Relaxed crystal structures

TlIn3S5 (C2/m), relaxed in PBE:
{"group": "C2/m", "cell": {"a": 20.868, "b": 3.908, "c": 13.031, "beta": 121.37}, "sites": [["Tl", "4i", 0.235, 0, 0.2917], ["In", "2a", 0, 0, 0], ["In", "2c", 0, 0, 0.5], ["In", "4i", 0.3381, 0, 0.0955], ["In", "4i", 0.4511, 0, 0.6899], ["S", "4i", 0.0733, 0, 0.8915], ["S", "4i", 0.1139, 0, 0.4533], ["S", "4i", 0.2368, 0, 0.8702], ["S", "4i", 0.4138, 0, 0.8434], ["S", "4i", 0.4378, 0, 0.3427]]}

MgIn2S4 (Fd-3m), relaxed in PBE:
{"group": "Fd-3m", "origin": 2, "cell": {"a": 10.892}, "sites": [["Mg", "8a", 0.125, 0.125, 0.125], ["In", "16d", 0.5, 0.5, 0.5], ["S", "32e", 0.2571, 0.2571, 0.2571]]}

KInS2 (I4/mcm), relaxed in PBE:
{"group": "I4/mcm", "cell": {"a": 7.937, "c": 6.794}, "sites": [["K", "4a", 0, 0, 0.25], ["In", "4b", 0, 0.5, 0.25], ["S", "8h", 0.1658, 0.6658, 0]]}

LiIn2AlS5 (P21), relaxed in PBE:
{"group": "P2_1", "cell": {"a": 6.701, "b": 6.474, "c": 10.642, "beta": 108.17}, "sites": [["In", "2a", 0.1842, -0.0223, 0.0023], ["Li", "2a", 0.3658, -0.0197, 0.3999], ["In", "2a", 0.9698, 0, 0.597], ["Al", "2a", 0.5777, -0.0079, 0.797], ["S", "2a", 0.1858, 0.3715, 0.009], ["S", "2a", 0.7399, 0.353, 0.2015], ["S", "2a", 0.3724, 0.3632, 0.3877], ["S", "2a", 0.9843, 0.379, 0.6102], ["S", "2a", 0.5668, 0.3382, 0.7973]]}

LiIn2AlS5 (P21), relaxed in PBE:
{"group": "P2_1", "cell": {"a": 6.845, "b": 6.411, "c": 10.497, "beta": 107.94}, "sites": [["Al", "2a", 0.1621, -0.01, 0.0005], ["Li", "2a", 0.3572, 0.0031, 0.391], ["In", "2a", 0.9622, 0.0164, 0.5978], ["In", "2a", 0.5722, 0.0126, 0.8103], ["S", "2a", 0.1461, 0.3537, -0.0065], ["S", "2a", 0.7721, 0.3721, 0.188], ["S", "2a", 0.3797, 0.3833, 0.3997], ["S", "2a", 0.9823, 0.3989, 0.6102], ["S", "2a", 0.5808, 0.3969, 0.8209]]}

MgIn2S4 (I-4), relaxed in PBE:
{"group": "I-4", "cell": {"a": 5.716, "c": 11.293}, "sites": [["Mg", "2a", 0, 0, 0], ["In", "2b", 0, 0, 0.5], ["In", "2c", 0, 0.5, 0.25], ["S", "8g", 0.2565, 0.2399, 0.1287]]}

SrIn2S4 (Cccm), relaxed in PBE:
{"group": "Cccm", "cell": {"a": 6.61, "b": 10.609, "c": 10.724}, "sites": [["Sr", "4a", 0, 0, 0.25], ["In", "8l", 0.0029, 0.2774, 0], ["S", "8k", 0.25, 0.25, 0.1755], ["S", "8l", 0.7853, 0.0759, 0]]}
